Relaxed structures from a DFT study of these cases:
- solid Cu(C10H11O2)2 (C10H11O2 has SMILES CC(C)c1cccc([O-])c(=O)c1); molecular crystal, 2 formula units per primitive cell
- gaseous Cu(C10H11O2)2 (C10H11O2 has SMILES CC(C)c1cccc([O-])c(=O)c1); 2 formula units per primitive cell

They can include metastable forms, forms that only their symmetry keeps from distorting, and reference structures, such as a clean host or a free molecule. Many lattices were held, and may come from another functional.

The crystal (Cu(C10H11O2)2, net moment 2 μB), relaxed in rev-vdW-DF2 with the lattice free:
{"group": "P2_1/c", "cell": {"a": 8.589, "b": 6.819, "c": 14.965, "beta": 100.39}, "sites": [["C", "4e", 0.0422, 0.7382, 0.8254], ["C", "4e", 0.0699, 0.6562, 0.0897], ["C", "4e", 0.1008, 0.1841, 0.4152], ["C", "4e", 0.1083, 0.18, 0.6624], ["C", "4e", 0.1579, 0.009, 0.6251], ["C", "4e", 0.1858, 0.636, 0.8481], ["C", "4e", 0.2067, 0.0517, 0.3861], ["C", "4e", 0.3349, 0.7406, 0.8313], ["C", "4e", 0.4137, 0.6266, 0.763], ["C", "4e", 0.4508, 0.7242, 0.4208], ["Cu", "2a", 0, 0, 0], ["H", "4e", 0.0495, 0.616, 0.2959], ["H", "4e", 0.2025, 0.213, 0.1849], ["H", "4e", 0.2835, 0.5008, 0.1207], ["H", "4e", 0.2979, 0.6147, 0.3019], ["H", "4e", 0.328, 0.109, 0.3988], ["H", "4e", 0.3348, 0.6119, 0.6965], ["H", "4e", 0.3921, 0.6476, 0.4704], ["H", "4e", 0.4478, 0.135, 0.0909], ["H", "4e", 0.4481, 0.0211, 0.2891], ["H", "4e", 0.4773, 0.2007, 0.7479], ["H", "4e", 0.4985, 0.6359, 0.9513], ["O", "4e", 0.1429, 0.6999, 0.5573], ["O", "4e", 0.1567, 0.1509, 0.952]]}

A free molecule (20 C, 1 Cu, 22 H and 4 O atoms, net moment 1 μB), relaxed in rev-vdW-DF2:
47
pbc="F F F"
H -0.864 3.833 -4.725
H 0.864 -3.833 4.725
H -1.872 2.468 -3.106
H 1.872 -2.468 3.106
H 1.391 4.251 -5.128
H -1.391 -4.251 5.128
H 3.271 1.885 -2.146
H -3.271 -1.885 2.146
H 5.378 4.693 -3.454
H 3.839 5.158 -2.681
H 4.674 3.668 -2.183
H 4.754 1.637 -3.845
H 3.971 1.792 -5.436
H 5.456 2.713 -5.074
H -5.378 -4.693 3.454
H -3.839 -5.158 2.681
H -4.674 -3.668 2.183
H -4.754 -1.637 3.845
H -3.971 -1.792 5.436
H -5.456 -2.713 5.074
H 3.491 4.206 -4.972
H -3.491 -4.206 4.972
O -0.969 1.031 -1.306
O 0.969 -1.031 1.306
O 1.543 0.764 -0.86
O -1.543 -0.764 0.86
C -0.169 3.313 -4.057
C 0.169 -3.313 4.057
C -0.778 2.507 -3.101
C 0.778 -2.507 3.101
C 1.181 3.566 -4.301
C -1.181 -3.566 4.301
C 2.295 2.176 -2.548
C -2.295 -2.176 2.548
C -0.196 1.71 -2.099
C 0.196 -1.71 2.099
C 1.244 1.559 -1.846
C -1.244 -1.559 1.846
C 2.302 3.061 -3.629
C -2.302 -3.061 3.629
C 4.431 4.306 -3.047
C 4.509 2.346 -4.651
C -4.431 -4.306 3.047
C -4.509 -2.346 4.651
C 3.671 3.521 -4.125
C -3.671 -3.521 4.125
Cu 0 0 0
